Relaxed surfaces of CsTe8Rh40 (P4/mmm)

Miller indices refer to the conventional cell with roughly a = 7.7 Å, c = 16.3 Å. A slab's termination, or an adsorbate's site, needn't be the most stable one. Unless it was free, the lattice is the bulk crystal's, which may come from another functional.

A (001) slab (2 Cs, 80 Rh and 16 Te atoms), relaxed in r2SCAN+rVV10:
98
Lattice="7.6598 0 0 0 15.3197 0 0 0 32.4806" pbc="T T F"
Cs 0 0 8.296
Te 1.942 1.953 10.737
Te 5.718 1.953 10.737
Te 1.914 5.757 10.737
Te 5.746 5.757 10.737
Te 1.914 9.563 10.737
Te 5.746 9.563 10.737
Te 1.942 13.367 10.737
Te 5.718 13.367 10.737
Rh 1.913 0 12.459
Rh 5.746 0 12.459
Rh 0 1.917 12.463
Rh 3.83 1.921 12.495
Rh 1.915 3.846 12.489
Rh 5.745 3.846 12.489
Rh 0 5.749 12.49
Rh 3.83 5.751 12.486
Rh 1.914 7.66 12.491
Rh 5.746 7.66 12.491
Rh 0 9.57 12.49
Rh 3.83 9.568 12.486
Rh 1.915 11.474 12.489
Rh 5.745 11.474 12.489
Rh 0 13.403 12.463
Rh 3.83 13.399 12.495
Rh 0 0 14.352
Rh 3.83 0 14.357
Rh 1.91 1.913 14.37
Rh 5.749 1.913 14.37
Rh 0 3.833 14.363
Rh 3.83 3.837 14.368
Rh 1.916 5.746 14.385
Rh 5.744 5.746 14.385
Rh 0 7.66 14.37
Rh 3.83 7.66 14.37
Rh 1.916 9.573 14.385
Rh 5.744 9.573 14.385
Rh 0 11.487 14.363
Rh 3.83 11.482 14.368
Rh 1.91 13.407 14.37
Rh 5.749 13.407 14.37
Rh 1.915 0 16.23
Rh 5.745 0 16.23
Rh 0 1.915 16.235
Rh 3.83 1.914 16.232
Rh 1.914 3.83 16.24
Rh 5.745 3.83 16.24
Rh 0 5.745 16.246
Rh 3.83 5.745 16.249
Rh 0 9.574 16.246
Rh 3.83 9.574 16.249
Rh 1.914 11.49 16.24
Rh 5.745 11.49 16.24
Rh 0 13.405 16.235
Rh 3.83 13.405 16.232
Rh 1.915 7.66 16.25
Rh 5.745 7.66 16.25
Rh 0 0 18.111
Rh 3.83 0 18.11
Rh 1.916 1.914 18.095
Rh 5.744 1.914 18.095
Rh 0 3.827 18.117
Rh 3.83 3.822 18.112
Rh 1.91 5.747 18.111
Rh 5.749 5.747 18.111
Rh 0 7.66 18.129
Rh 3.83 7.66 18.124
Rh 1.91 9.573 18.111
Rh 5.749 9.573 18.111
Rh 0 11.492 18.117
Rh 3.83 11.497 18.112
Rh 1.916 13.406 18.095
Rh 5.744 13.406 18.095
Rh 1.914 0 19.99
Rh 5.746 0 19.99
Rh 0 1.91 19.991
Rh 3.83 1.908 19.994
Rh 1.915 3.814 19.992
Rh 5.745 3.814 19.992
Rh 0 5.743 20.018
Rh 3.83 5.739 19.986
Rh 1.913 7.66 20.022
Rh 5.746 7.66 20.022
Rh 0 9.577 20.018
Rh 3.83 9.581 19.986
Rh 1.915 11.506 19.992
Rh 5.745 11.506 19.992
Rh 0 13.409 19.991
Rh 3.83 13.411 19.994
Te 1.914 1.903 21.744
Te 5.746 1.903 21.744
Te 1.942 5.707 21.744
Te 5.718 5.707 21.744
Te 1.942 9.613 21.744
Te 5.718 9.613 21.744
Te 1.914 13.416 21.744
Te 5.746 13.416 21.744
Cs 0 7.66 24.185

A (111) slab (3 Cs, 120 Rh and 24 Te atoms), relaxed in r2SCAN+rVV10:
147
Lattice="10.8327 0 0 5.4163 16.9872 0 0 0 31.6189" pbc="T T F"
Rh 4.012 4.429 8.259
Rh 6.821 4.429 8.259
Rh 9.426 4.451 8.257
Rh 12.239 4.451 8.257
Te 10.833 2.335 8.447
Te 5.416 2.309 8.452
Te 8.143 12.022 8.843
Te 13.522 12.022 8.843
Rh 8.133 9.454 8.913
Rh 13.532 9.454 8.913
Rh 5.416 9.477 8.989
Rh 10.833 9.492 9.003
Rh 4.049 7.385 9.582
Rh 6.784 7.385 9.582
Rh 9.468 7.381 9.578
Rh 12.197 7.381 9.578
Cs 10.833 14.946 10.016
Rh 5.416 5.267 10.238
Rh 10.833 5.266 10.243
Rh 2.712 5.256 10.259
Rh 8.121 5.256 10.259
Rh 1.35 2.99 10.601
Rh 4.067 2.986 10.604
Rh 6.766 2.986 10.604
Rh 9.483 2.99 10.601
Rh 4.049 10.9 10.719
Rh 6.783 10.9 10.719
Rh 9.476 10.922 10.75
Rh 12.189 10.922 10.75
Te 2.702 0.88 11.2
Te 8.131 0.88 11.2
Rh 5.416 8.72 11.462
Rh 8.124 8.704 11.458
Rh 10.833 8.717 11.454
Rh 13.541 8.704 11.458
Rh 4.075 6.493 12.122
Rh 6.758 6.493 12.122
Rh 9.49 6.493 12.12
Rh 12.176 6.493 12.12
Te 5.416 12.169 12.462
Rh 5.416 4.227 12.639
Rh 10.833 4.226 12.638
Te 10.833 12.149 12.578
Rh 2.708 4.247 12.662
Rh 8.124 4.247 12.662
Rh 1.355 1.994 13.137
Rh 4.064 1.994 13.134
Rh 6.769 1.994 13.134
Rh 9.478 1.994 13.137
Rh 4.056 10.05 13.338
Rh 6.777 10.05 13.338
Rh 9.473 10.018 13.334
Rh 12.192 10.018 13.334
Te 5.416 16.864 13.775
Te 10.833 16.86 13.784
Rh 2.711 7.804 13.995
Rh 5.416 7.821 14.006
Rh 8.122 7.804 13.995
Rh 10.833 7.801 14.006
Rh 9.477 5.55 14.575
Rh 12.188 5.55 14.575
Rh 4.063 5.555 14.576
Rh 6.77 5.555 14.576
Rh 2.707 3.264 15.103
Rh 5.416 3.283 15.107
Rh 8.126 3.264 15.103
Rh 10.833 3.273 15.109
Te 8.173 11.18 15.237
Te 13.492 11.18 15.237
Rh 1.356 0.986 15.696
Rh 4.064 1.013 15.688
Rh 6.768 1.013 15.688
Rh 9.476 0.986 15.696
Cs 5.416 13.533 15.809
Rh 4.06 9.093 15.923
Rh 6.773 9.093 15.923
Rh 9.481 9.067 15.931
Rh 12.185 9.067 15.931
Te 8.173 15.887 16.381
Te 13.492 15.887 16.381
Rh 2.709 6.816 16.516
Rh 5.416 6.806 16.51
Rh 8.123 6.816 16.516
Rh 10.833 6.796 16.512
Rh 4.061 4.529 17.043
Rh 6.772 4.529 17.043
Rh 9.479 4.524 17.043
Rh 12.186 4.524 17.043
Rh 2.706 2.276 17.623
Rh 5.416 2.278 17.613
Rh 8.127 2.276 17.623
Rh 10.833 2.258 17.613
Te 5.416 10.202 17.844
Te 10.833 10.207 17.835
Rh 1.361 0.029 18.281
Rh 9.472 0.029 18.281
Rh 4.057 0.061 18.285
Rh 6.776 0.061 18.285
Rh 4.062 8.085 18.482
Rh 6.771 8.085 18.482
Rh 9.48 8.086 18.485
Rh 12.185 8.086 18.485
Rh 2.708 5.832 18.957
Rh 8.125 5.832 18.957
Rh 5.416 5.854 18.981
Rh 10.833 5.852 18.98
Te 10.833 14.918 19.041
Te 5.416 14.897 19.157
Rh 1.342 3.586 19.497
Rh 4.073 3.586 19.499
Rh 6.759 3.586 19.499
Rh 9.491 3.586 19.497
Rh 2.708 1.375 20.161
Rh 5.416 1.363 20.165
Rh 8.125 1.375 20.161
Rh 10.833 1.36 20.157
Te 8.118 9.2 20.419
Te 13.547 9.2 20.419
Rh 9.476 16.144 20.869
Rh 12.189 16.144 20.869
Rh 6.783 16.167 20.9
Rh 14.882 16.167 20.9
Rh 4.067 7.089 21.018
Rh 6.766 7.089 21.018
Rh 9.483 7.093 21.015
Rh 12.182 7.093 21.015
Rh 2.704 4.823 21.36
Rh 5.416 4.814 21.376
Rh 8.128 4.823 21.36
Rh 10.833 4.812 21.381
Cs 10.833 12.12 21.603
Rh 1.368 2.694 22.037
Rh 4.052 2.698 22.041
Rh 6.781 2.698 22.041
Rh 9.465 2.694 22.037
Rh 5.416 0.588 22.616
Rh 10.833 0.602 22.63
Rh 2.717 0.625 22.706
Rh 8.116 0.625 22.706
Te 8.143 15.045 22.776
Te 13.522 15.045 22.776
Te 5.416 7.744 23.172
Te 10.833 7.771 23.167
Rh 4.01 5.628 23.362
Rh 6.823 5.628 23.362
Rh 9.428 5.651 23.359
Rh 12.237 5.651 23.359

A (001) slab (1 Cs, 40 Rh and 8 Te atoms), relaxed in r2SCAN+rVV10 with the first 24 atoms held:
49
Lattice="7.6598 0 0 0 7.6598 0 0 0 29.931" pbc="T T F"
Rh 1.914 0 13.691
Rh 5.746 0 13.691
Rh 0 1.914 13.691
Rh 3.83 1.914 13.691
Rh 1.914 3.83 13.691
Rh 5.745 3.83 13.691
Rh 0 5.746 13.691
Rh 3.83 5.745 13.691
Rh 0 0 15.575
Rh 3.83 0 15.568
Rh 1.912 1.912 15.551
Rh 5.748 1.912 15.551
Rh 0 3.83 15.568
Rh 3.83 3.83 15.561
Rh 1.912 5.748 15.551
Rh 5.748 5.748 15.551
Rh 3.83 1.914 17.436
Rh 1.914 3.83 17.436
Rh 5.745 3.83 17.436
Rh 3.83 5.745 17.436
Rh 1.914 0 17.46
Rh 5.746 0 17.46
Rh 0 1.914 17.46
Rh 0 5.746 17.46
Te 1.915 1.915 8.186
Te 5.744 1.915 8.186
Te 1.915 5.744 8.186
Te 5.744 5.744 8.186
Rh 1.914 0 9.936
Rh 5.745 0 9.936
Rh 0 1.914 9.936
Rh 3.83 1.915 9.935
Rh 1.915 3.83 9.935
Rh 5.745 3.83 9.935
Rh 0 5.745 9.936
Rh 3.83 5.745 9.935
Rh 0 0 11.81
Rh 3.83 0 11.812
Rh 1.915 1.915 11.831
Rh 5.745 1.915 11.831
Rh 0 3.83 11.812
Rh 3.83 3.83 11.811
Rh 1.915 5.745 11.831
Rh 5.745 5.745 11.831
Te 1.946 1.946 19.191
Te 5.714 1.946 19.191
Te 1.946 5.714 19.191
Te 5.714 5.714 19.191
Cs 0 0 21.55

A (100) slab (2 Cs, 80 Rh and 16 Te atoms), relaxed in r2SCAN+rVV10 with the first 49 atoms held:
98
Lattice="7.6598 0 0 0 16.1006 0 0 0 29.8086" pbc="T T F"
Cs 0 0 12.02
Rh 1.914 4.281 12.02
Rh 5.746 4.281 12.02
Rh 0 6.166 12.02
Rh 3.83 6.173 12.02
Rh 1.914 8.05 12.02
Rh 5.746 8.05 12.02
Rh 0 9.934 12.02
Rh 3.83 9.928 12.02
Rh 1.914 11.819 12.02
Rh 5.746 11.819 12.02
Rh 0 4.281 13.934
Rh 3.83 4.305 13.934
Rh 1.912 6.19 13.932
Rh 5.748 6.19 13.932
Rh 0 8.05 13.934
Rh 3.83 8.05 13.934
Rh 1.912 9.911 13.932
Rh 5.748 9.911 13.932
Rh 0 11.819 13.934
Rh 3.83 11.795 13.934
Te 1.939 2.55 13.959
Te 5.721 2.55 13.959
Te 1.939 13.551 13.959
Te 5.721 13.551 13.959
Rh 1.914 4.305 15.85
Rh 5.745 4.305 15.85
Rh 0 6.173 15.85
Rh 3.83 6.18 15.85
Rh 1.914 8.05 15.85
Rh 5.745 8.05 15.85
Rh 0 9.928 15.85
Rh 3.83 9.921 15.85
Rh 1.914 11.795 15.85
Rh 5.745 11.795 15.85
Te 1.939 2.55 17.741
Te 5.721 2.55 17.741
Te 1.939 13.551 17.741
Te 5.721 13.551 17.741
Rh 0 4.281 17.766
Rh 3.83 4.305 17.765
Rh 1.912 6.19 17.768
Rh 5.748 6.19 17.768
Rh 0 8.05 17.766
Rh 3.83 8.05 17.765
Rh 1.912 9.911 17.768
Rh 5.748 9.911 17.768
Rh 0 11.819 17.766
Rh 3.83 11.795 17.765
Rh 1.913 4.572 8.146
Rh 5.747 4.572 8.146
Rh 1.913 11.529 8.146
Rh 5.747 11.529 8.146
Rh 0 6.268 8.305
Rh 3.83 6.27 8.298
Rh 1.914 8.05 8.305
Rh 5.746 8.05 8.305
Rh 0 9.833 8.305
Rh 3.83 9.83 8.298
Te 1.926 2.64 9.863
Te 5.734 2.64 9.863
Te 1.926 13.461 9.863
Te 5.734 13.461 9.863
Rh 3.83 4.318 10.048
Rh 3.83 11.782 10.048
Rh 0 4.304 10.05
Rh 1.914 6.199 10.147
Rh 5.745 6.199 10.147
Rh 1.914 9.902 10.147
Rh 5.745 9.902 10.147
Rh 0 11.797 10.05
Rh 0 8.05 10.188
Rh 3.83 8.05 10.185
Rh 0 6.145 19.64
Rh 3.83 6.151 19.646
Rh 1.917 8.05 19.635
Rh 5.743 8.05 19.635
Rh 3.83 9.95 19.646
Rh 0 9.956 19.64
Rh 1.918 4.247 19.737
Rh 5.742 4.247 19.737
Rh 1.918 11.854 19.737
Rh 5.742 11.854 19.737
Cs 0 0 20.192
Rh 0 8.05 21.438
Rh 3.83 8.05 21.443
Rh 1.905 6.251 21.49
Rh 5.755 6.251 21.49
Rh 1.905 9.85 21.49
Rh 5.755 9.85 21.49
Rh 0 4.485 21.589
Rh 3.83 4.518 21.609
Rh 0 11.616 21.589
Rh 3.83 11.583 21.609
Te 1.929 2.906 22.027
Te 5.731 2.906 22.027
Te 1.929 13.194 22.027
Te 5.731 13.194 22.027

A (210) slab (4 Cs, 160 Rh and 32 Te atoms), relaxed in r2SCAN+rVV10 with the first 74 atoms held:
196
Lattice="16.1006 0 0 0 17.1279 0 0 0 29.2377" pbc="T T F"
Te 2.55 0.824 12.462
Te 13.551 0.824 12.462
Rh 6.19 0.86 12.474
Rh 9.911 0.86 12.474
Rh 4.281 5.137 12.474
Rh 8.05 5.137 12.474
Rh 11.819 5.137 12.474
Te 2.55 9.41 12.505
Rh 6.19 9.422 12.469
Rh 9.911 9.422 12.469
Te 13.551 9.41 12.505
Rh 4.305 13.702 12.473
Rh 8.05 13.702 12.473
Rh 11.795 13.702 12.473
Cs 0 3.426 13.329
Rh 6.166 3.426 13.329
Rh 9.934 3.426 13.329
Rh 4.305 7.707 13.329
Rh 8.05 7.707 13.329
Rh 11.795 7.707 13.329
Rh 6.173 11.99 13.329
Rh 9.928 11.99 13.329
Rh 4.305 16.272 13.33
Rh 8.05 16.272 13.33
Rh 11.795 16.272 13.33
Rh 4.281 1.714 14.185
Rh 8.05 1.714 14.185
Rh 11.819 1.714 14.185
Te 2.55 6.027 14.196
Rh 6.19 5.991 14.185
Rh 9.911 5.991 14.185
Te 13.551 6.027 14.196
Rh 4.305 10.277 14.186
Rh 8.05 10.277 14.186
Rh 11.795 10.277 14.186
Te 2.55 14.569 14.154
Rh 6.19 14.557 14.19
Rh 9.911 14.557 14.19
Te 13.551 14.569 14.154
Rh 6.173 0 15.042
Rh 9.928 0 15.042
Rh 4.281 4.281 15.041
Rh 8.05 4.281 15.041
Rh 11.819 4.281 15.041
Rh 6.18 8.564 15.042
Rh 9.921 8.564 15.042
Rh 4.281 12.846 15.043
Rh 8.05 12.846 15.043
Rh 11.819 12.846 15.043
Te 2.55 2.559 15.931
Rh 6.19 2.57 15.895
Rh 9.911 2.57 15.895
Te 13.551 2.559 15.931
Rh 4.305 6.851 15.899
Rh 8.05 6.851 15.899
Rh 11.795 6.851 15.899
Te 2.55 11.101 15.888
Rh 6.19 11.137 15.9
Rh 9.911 11.137 15.9
Te 13.551 11.101 15.888
Rh 4.281 15.414 15.899
Rh 8.05 15.414 15.899
Rh 11.819 15.414 15.899
Rh 4.305 0.856 16.755
Rh 8.05 0.856 16.754
Rh 11.795 0.856 16.755
Rh 6.173 5.138 16.755
Rh 9.928 5.138 16.755
Rh 4.305 9.421 16.756
Rh 8.05 9.421 16.756
Rh 11.795 9.421 16.756
Cs 0 13.702 16.755
Rh 6.166 13.702 16.755
Rh 9.934 13.702 16.755
Rh 5.616 1.5 7.634
Rh 10.485 1.5 7.634
Rh 4.769 9.623 8.113
Rh 11.332 9.623 8.113
Te 3.902 16.774 8.247
Te 12.198 16.774 8.247
Rh 8.05 0.994 8.34
Rh 6.388 5.166 8.341
Rh 9.713 5.166 8.341
Rh 6.359 13.695 8.34
Rh 9.741 13.695 8.34
Rh 8.05 9.509 8.379
Te 3.133 7.758 8.472
Te 12.968 7.758 8.472
Rh 4.597 3.41 8.969
Rh 11.504 3.41 8.969
Rh 4.575 11.965 8.986
Rh 11.525 11.965 8.986
Rh 6.349 16.316 8.972
Rh 9.752 16.316 8.972
Rh 8.05 3.426 9.133
Rh 6.267 7.728 9.097
Rh 9.834 7.728 9.097
Rh 8.05 12.003 9.151
Cs 0 10.008 9.531
Rh 4.414 5.976 9.776
Rh 11.686 5.976 9.776
Rh 4.413 14.598 9.788
Rh 11.687 14.598 9.788
Rh 6.215 1.727 10.028
Rh 9.886 1.727 10.028
Rh 8.05 6.102 10.024
Rh 6.237 10.313 9.995
Rh 9.864 10.313 9.995
Rh 8.05 14.642 10.007
Te 2.655 4.262 10.517
Te 13.446 4.262 10.517
Te 2.672 12.886 10.515
Te 13.429 12.886 10.515
Rh 4.242 8.574 10.687
Rh 11.859 8.574 10.687
Rh 6.205 4.302 10.815
Rh 9.896 4.302 10.815
Rh 8.05 8.588 10.819
Rh 6.204 12.871 10.827
Rh 9.897 12.871 10.827
Rh 4.33 17.096 10.766
Rh 8.05 17.122 10.849
Rh 11.77 17.096 10.766
Rh 4.26 2.567 11.619
Rh 11.841 2.567 11.619
Rh 4.266 11.138 11.609
Rh 11.834 11.138 11.609
Rh 6.161 15.417 11.648
Rh 9.94 15.417 11.648
Rh 8.05 2.57 11.695
Rh 6.148 6.855 11.651
Rh 9.953 6.855 11.651
Rh 8.05 11.144 11.685
Rh 8.05 3.448 17.568
Rh 6.154 7.726 17.567
Rh 9.946 7.726 17.567
Rh 8.05 12.009 17.571
Rh 6.153 16.285 17.565
Rh 9.948 16.285 17.565
Rh 4.28 3.414 17.662
Rh 11.82 3.414 17.662
Te 2.591 7.727 17.711
Te 13.51 7.727 17.711
Rh 4.262 11.983 17.651
Rh 11.839 11.983 17.651
Te 2.6 16.33 17.769
Te 13.5 16.33 17.769
Rh 6.185 1.715 18.438
Rh 9.916 1.715 18.438
Rh 8.05 6.002 18.37
Rh 6.175 10.276 18.439
Rh 9.926 10.276 18.439
Rh 8.05 14.552 18.37
Rh 4.296 5.982 18.526
Rh 11.805 5.982 18.526
Rh 4.298 14.548 18.519
Rh 11.803 14.548 18.519
Rh 8.05 8.526 19.214
Rh 8.05 17.068 19.193
Rh 6.218 4.256 19.288
Rh 9.882 4.256 19.288
Rh 6.215 12.806 19.294
Rh 9.885 12.806 19.294
Rh 4.404 0.013 19.414
Rh 11.696 0.013 19.414
Rh 4.369 8.571 19.393
Rh 11.732 8.571 19.393
Te 2.703 4.232 19.647
Te 13.397 4.232 19.647
Te 2.694 12.81 19.64
Te 13.407 12.81 19.64
Rh 8.05 2.575 20.077
Rh 6.261 6.836 20.078
Rh 9.839 6.836 20.078
Rh 8.05 11.115 20.078
Rh 6.267 15.389 20.078
Rh 9.834 15.389 20.078
Rh 4.487 11.106 20.249
Rh 11.614 11.106 20.249
Rh 4.52 2.546 20.27
Rh 11.58 2.546 20.27
Cs 0 7.469 20.619
Rh 8.05 5.153 20.867
Rh 8.05 13.697 20.871
Rh 6.456 0.794 20.966
Rh 9.645 0.794 20.966
Rh 4.639 5.158 21.045
Rh 11.462 5.158 21.045
Rh 6.404 9.352 20.958
Rh 9.697 9.352 20.958
Rh 4.633 13.719 21.04
Rh 11.467 13.719 21.04
Te 4.09 0.595 21.9
Te 12.011 0.595 21.9
Te 4.014 9.155 21.881
Te 12.086 9.155 21.881

A (112) slab (3 Cs, 120 Rh and 24 Te atoms), relaxed in r2SCAN+rVV10 with the first 57 atoms held:
147
Lattice="10.8327 0 0 0 19.4055 0 0 0 29.7865" pbc="T T F"
Rh 0 3.685 12.603
Rh 2.708 3.702 12.609
Rh 5.416 3.69 12.596
Rh 8.124 3.702 12.609
Rh 1.353 1.388 12.685
Rh 4.062 1.388 12.684
Rh 6.771 1.388 12.684
Rh 9.479 1.388 12.685
Rh 1.353 16.155 12.827
Rh 4.062 16.174 12.841
Rh 6.771 16.174 12.841
Rh 9.479 16.155 12.827
Rh 0 18.474 12.756
Rh 2.704 18.494 12.769
Rh 5.416 18.486 12.764
Rh 8.129 18.494 12.769
Te 0 13.943 13.012
Te 5.416 13.981 12.956
Cs 5.416 10.335 13.808
Te 0 6.727 14.603
Te 5.416 6.689 14.659
Rh 2.704 2.176 14.846
Rh 8.129 2.176 14.846
Rh 1.353 4.515 14.789
Rh 4.062 4.495 14.774
Rh 6.771 4.495 14.774
Rh 9.479 4.515 14.789
Rh 0 2.195 14.859
Rh 5.416 2.184 14.852
Rh 1.353 19.282 14.93
Rh 4.062 19.282 14.932
Rh 6.771 19.282 14.932
Rh 9.479 19.282 14.93
Rh 0 16.985 15.013
Rh 2.708 16.968 15.007
Rh 5.416 16.98 15.02
Rh 8.124 16.968 15.007
Rh 4.063 14.643 15.075
Rh 6.77 14.643 15.075
Rh 1.354 14.663 15.087
Rh 9.478 14.663 15.087
Te 2.674 12.45 15.231
Te 8.158 12.45 15.231
Te 2.742 5.196 16.878
Te 8.091 5.196 16.878
Rh 1.353 3.004 17.034
Rh 4.062 2.983 17.022
Rh 6.771 2.983 17.022
Rh 9.479 3.004 17.034
Rh 0 0.666 17.09
Rh 2.708 0.678 17.103
Rh 5.416 0.662 17.096
Rh 8.124 0.678 17.103
Rh 1.355 17.77 17.178
Rh 4.063 17.77 17.179
Rh 6.77 17.77 17.179
Rh 9.478 17.77 17.178
Te 5.416 6.621 7.543
Te 0 6.638 7.554
Rh 0 2.199 8.332
Rh 2.707 2.241 8.321
Rh 5.416 2.198 8.333
Rh 8.126 2.241 8.321
Rh 1.357 4.483 8.312
Rh 4.06 4.48 8.308
Rh 6.772 4.48 8.308
Rh 9.475 4.483 8.312
Te 0 17.201 8.309
Te 5.416 17.202 8.312
Rh 1.368 19.4 8.394
Rh 4.048 19.4 8.396
Rh 6.785 19.4 8.396
Rh 9.465 19.4 8.394
Rh 1.36 7.136 9.742
Rh 4.062 7.136 9.742
Rh 6.771 7.136 9.742
Rh 9.473 7.136 9.742
Cs 0 10.6 10.305
Rh 2.706 0.559 10.547
Rh 8.126 0.559 10.547
Rh 1.364 2.857 10.493
Rh 4.052 2.856 10.492
Rh 6.781 2.856 10.492
Rh 9.469 2.857 10.493
Rh 0 5.114 10.465
Rh 2.714 5.096 10.455
Rh 5.416 5.116 10.462
Rh 8.119 5.096 10.455
Rh 1.345 17.676 10.532
Rh 4.071 17.679 10.535
Rh 6.762 17.679 10.535
Rh 9.487 17.676 10.532
Rh 0 0.578 10.566
Rh 5.416 0.58 10.568
Te 2.71 15.495 10.719
Te 8.123 15.495 10.719
Te 2.72 8.235 11.696
Te 8.112 8.235 11.696
Rh 1.35 6.073 12.472
Rh 4.072 6.08 12.483
Rh 6.761 6.08 12.483
Rh 9.483 6.073 12.472
Rh 0 15.447 17.241
Rh 5.416 15.436 17.232
Rh 2.713 15.465 17.219
Rh 8.12 15.465 17.219
Rh 1.341 13.104 17.366
Rh 4.078 13.08 17.35
Rh 6.754 13.08 17.35
Rh 9.492 13.104 17.366
Te 0 10.949 17.877
Te 5.416 10.917 17.921
Te 0 3.682 19.148
Te 5.416 3.672 19.139
Rh 1.361 1.496 19.314
Rh 4.056 1.493 19.31
Rh 6.777 1.493 19.31
Rh 9.472 1.496 19.314
Rh 1.349 16.255 19.346
Rh 4.07 16.255 19.345
Rh 6.762 16.255 19.345
Rh 9.484 16.255 19.346
Rh 0 18.582 19.31
Rh 2.705 18.585 19.281
Rh 5.416 18.577 19.311
Rh 8.127 18.585 19.281
Rh 2.712 14.049 19.421
Rh 8.121 14.049 19.421
Rh 0 14.005 19.48
Rh 5.416 14.005 19.464
Rh 1.374 11.852 19.821
Rh 4.037 11.865 19.826
Rh 6.795 11.865 19.826
Rh 9.459 11.852 19.821
Cs 0 7.899 20.231
Te 2.713 10.446 21.426
Te 8.12 10.446 21.426
Rh 0 16.982 21.416
Rh 2.708 17.021 21.421
Rh 5.416 16.981 21.418
Rh 8.124 17.021 21.421
Te 2.71 1.987 21.532
Te 8.123 1.987 21.532
Rh 1.336 19.191 21.463
Rh 4.08 19.189 21.461
Rh 6.753 19.189 21.461
Rh 9.497 19.191 21.463

A (201) slab (3 Cs, 120 Rh and 24 Te atoms), relaxed in r2SCAN+rVV10 with the first 57 atoms held:
147
Lattice="7.6598 0 0 0 33.0996 0 0 0 27.8633" pbc="T T F"
Te 1.939 16.82 11.916
Te 5.721 16.82 11.916
Te 1.939 0.259 11.962
Te 5.721 0.259 11.962
Rh 1.914 9.726 12.221
Rh 5.746 9.726 12.221
Rh 1.914 26.252 12.216
Rh 5.745 26.252 12.216
Rh 0 1.95 12.339
Rh 3.83 1.973 12.345
Rh 0 18.499 12.341
Rh 3.83 18.522 12.346
Rh 1.912 3.807 12.779
Rh 5.748 3.807 12.779
Rh 1.912 20.355 12.784
Rh 5.748 20.355 12.784
Rh 0 5.616 13.211
Rh 3.83 5.616 13.212
Cs 0 13.891 13.212
Rh 0 22.166 13.213
Rh 3.83 22.166 13.213
Rh 1.912 7.426 13.64
Rh 5.748 7.426 13.64
Rh 1.912 23.975 13.645
Rh 5.748 23.975 13.645
Rh 0 9.283 14.083
Rh 3.83 9.259 14.078
Rh 0 25.832 14.085
Rh 3.83 25.809 14.079
Rh 1.914 1.529 14.208
Rh 5.745 1.529 14.208
Rh 1.914 18.056 14.203
Rh 5.746 18.056 14.203
Te 1.939 10.962 14.508
Te 5.721 10.962 14.508
Te 1.939 27.523 14.462
Te 5.721 27.523 14.462
Rh 0 3.346 14.641
Rh 3.83 3.353 14.642
Rh 0 19.89 14.639
Rh 3.83 19.896 14.641
Rh 1.914 5.173 15.075
Rh 5.745 5.173 15.075
Rh 1.914 21.723 15.075
Rh 5.746 21.723 15.075
Rh 0 6.999 15.51
Rh 3.83 6.992 15.508
Rh 3.83 23.549 15.51
Rh 0 23.556 15.511
Te 1.939 32.483 15.642
Te 5.721 32.483 15.642
Te 1.939 15.923 15.688
Te 5.721 15.923 15.688
Rh 1.914 8.816 15.942
Rh 5.745 8.816 15.942
Rh 1.914 25.389 15.947
Rh 5.746 25.389 15.947
Te 1.926 1.61 7.867
Te 5.734 1.61 7.867
Te 1.916 18.166 7.888
Te 5.744 18.166 7.888
Rh 0 3.041 8.668
Rh 3.83 3.07 8.658
Rh 0 19.612 8.667
Rh 3.83 19.617 8.663
Rh 1.906 4.724 9.181
Rh 5.753 4.724 9.181
Rh 1.913 21.284 9.172
Rh 5.747 21.284 9.172
Cs 0 31.517 9.156
Rh 0 6.467 9.641
Rh 3.83 6.467 9.639
Rh 0 23.016 9.641
Rh 3.83 23.014 9.636
Rh 1.912 8.235 10.022
Rh 5.748 8.235 10.022
Rh 1.915 24.774 10.02
Rh 5.744 24.774 10.02
Rh 0 9.967 10.348
Rh 3.83 9.962 10.34
Rh 0 26.503 10.333
Rh 3.83 26.504 10.333
Te 1.916 28.157 10.345
Te 5.744 28.157 10.345
Rh 1.916 2.37 10.416
Rh 5.744 2.37 10.416
Te 1.918 11.62 10.353
Te 5.742 11.62 10.353
Rh 1.916 18.937 10.409
Rh 5.744 18.937 10.409
Rh 3.83 4.205 10.949
Rh 0 4.197 10.953
Rh 0 20.751 10.956
Rh 3.83 20.757 10.952
Rh 1.916 6.046 11.398
Rh 5.744 6.046 11.398
Rh 1.914 22.592 11.401
Rh 5.745 22.592 11.401
Rh 0 7.887 11.836
Rh 3.83 7.885 11.83
Rh 0 24.43 11.835
Rh 3.83 24.426 11.828
Rh 0 1.014 16.073
Rh 3.83 1.044 16.079
Rh 0 17.566 16.067
Rh 3.83 17.594 16.077
Rh 1.913 2.917 16.465
Rh 5.747 2.917 16.465
Rh 1.912 19.463 16.46
Rh 5.747 19.463 16.46
Rh 0 4.724 16.859
Rh 3.83 4.723 16.861
Rh 0 21.276 16.854
Rh 3.83 21.275 16.856
Rh 1.915 6.512 17.323
Rh 5.745 6.512 17.323
Rh 1.914 23.07 17.32
Rh 5.746 23.07 17.32
Cs 0 29.596 17.266
Rh 0 8.329 17.846
Rh 3.83 8.329 17.846
Rh 0 24.888 17.849
Rh 3.83 24.871 17.847
Rh 1.914 0.764 17.906
Rh 5.746 0.764 17.906
Rh 1.915 17.336 17.919
Rh 5.745 17.336 17.919
Rh 0 2.498 18.227
Rh 3.83 2.503 18.236
Rh 0 19.056 18.226
Rh 3.83 19.063 18.237
Te 1.915 9.92 18.385
Te 5.745 9.92 18.385
Te 1.928 26.449 18.435
Te 5.732 26.449 18.435
Rh 1.914 4.273 18.68
Rh 5.746 4.273 18.68
Rh 1.913 20.826 18.673
Rh 5.747 20.826 18.673
Rh 0 6.019 19.097
Rh 3.83 6.018 19.098
Rh 0 22.563 19.095
Rh 3.83 22.557 19.1
Rh 1.916 7.651 19.635
Rh 5.744 7.651 19.635
Rh 1.914 24.17 19.654
Rh 5.746 24.17 19.654
